Relaxed surfaces of TiPt8 (I4/mmm)

Miller indices refer to the conventional cell with roughly a = 8.3 Å, c = 3.9 Å. A slab's termination, or an adsorbate's site, needn't be the most stable one. Unless it was free, the lattice is the bulk crystal's, which may come from another functional.

A (110) slab (16 Pt and 2 Ti atoms), relaxed in RPBE:
18
Lattice="3.9601 0 0 1.98 5.9835 0 0 0 24.6203" pbc="T T F"
Pt 1.98 0 7.385
Pt 3.96 1.97 7.438
Pt 1.98 4.013 7.438
Ti 0 0 9.244
Pt 1.98 1.939 9.335
Pt 3.96 4.044 9.335
Pt 1.98 0 11.258
Pt 3.96 1.96 11.291
Pt 1.98 4.024 11.291
Pt 1.98 1.96 13.33
Pt 3.96 4.024 13.33
Pt 0 0 13.362
Pt 3.96 1.939 15.285
Pt 1.98 4.044 15.285
Ti 1.98 0 15.376
Pt 0 0 17.235
Pt 1.98 1.97 17.182
Pt 3.96 4.013 17.182

A (110) slab with S added as an adsorbate (32 Pt, 1 S and 4 Ti atoms), relaxed in RPBE with the first 18 atoms held:
37
Lattice="1.98 5.9835 0 -7.9202 0 0 0 0 24.6203" pbc="T T F"
Pt -5.94 0 6.135
Pt -1.98 0 6.135
Pt -3.96 1.97 6.188
Pt 0 1.97 6.188
Pt -5.94 4.013 6.188
Pt -1.98 4.013 6.188
Ti -3.96 0 7.994
Ti 0 0 7.994
Pt -5.94 1.939 8.085
Pt -1.98 1.939 8.085
Pt -3.96 4.044 8.085
Pt 0 4.044 8.085
Pt -5.94 0 10.008
Pt -1.98 0 10.008
Pt -3.96 1.96 10.041
Pt 0 1.96 10.041
Pt -5.94 4.024 10.041
Pt -1.98 4.024 10.041
Pt -7.912 0.004 12.109
Pt -3.967 0.015 12.134
Pt -5.934 1.972 12.071
Pt -1.983 1.967 12.076
Pt -3.965 4.018 12.09
Pt 0.005 4.033 12.065
Pt 0.01 1.944 13.995
Pt -1.954 4.046 14.036
Ti -2.003 0.024 14.066
Pt -3.972 1.967 14.076
Pt -5.97 4.094 14.064
Ti -3.936 5.977 14.101
Pt -3.958 4.007 15.926
Pt -5.933 1.974 16.017
Pt -1.993 2.001 16.007
Pt -0.008 4.011 16.046
Pt -1.962 5.983 15.969
Pt 1.961 5.944 16.051
S -0.006 1.91 17.343

A (110) slab with S added as an adsorbate (32 Pt, 1 S and 4 Ti atoms), relaxed in RPBE with the first 18 atoms held:
37
Lattice="1.98 5.9835 0 -7.9202 0 0 0 0 24.6203" pbc="T T F"
Pt -5.94 0 6.135
Pt -1.98 0 6.135
Pt -3.96 1.97 6.188
Pt 0 1.97 6.188
Pt -5.94 4.013 6.188
Pt -1.98 4.013 6.188
Ti -3.96 0 7.994
Ti 0 0 7.994
Pt -5.94 1.939 8.085
Pt -1.98 1.939 8.085
Pt -3.96 4.044 8.085
Pt 0 4.044 8.085
Pt -5.94 0 10.008
Pt -1.98 0 10.008
Pt -3.96 1.96 10.041
Pt 0 1.96 10.041
Pt -5.94 4.024 10.041
Pt -1.98 4.024 10.041
Pt -3.962 0.001 12.113
Pt -5.937 1.959 12.086
Pt -1.983 1.964 12.081
Pt -3.963 4.025 12.086
Pt 0.003 4.019 12.081
Pt -5.938 5.982 12.113
Ti -5.94 0 14.048
Ti -1.98 0 14.006
Pt 0.01 1.917 14.045
Pt -1.99 4.067 14.045
Pt -3.968 1.93 14.061
Pt -5.932 4.054 14.06
Pt -1.969 1.935 15.913
Pt -0.011 4.049 15.913
Pt -5.951 2.013 16.011
Pt -3.95 3.971 16.01
Pt -0.074 0.002 16.157
Pt -1.906 5.982 16.158
S -5.94 0 17.285
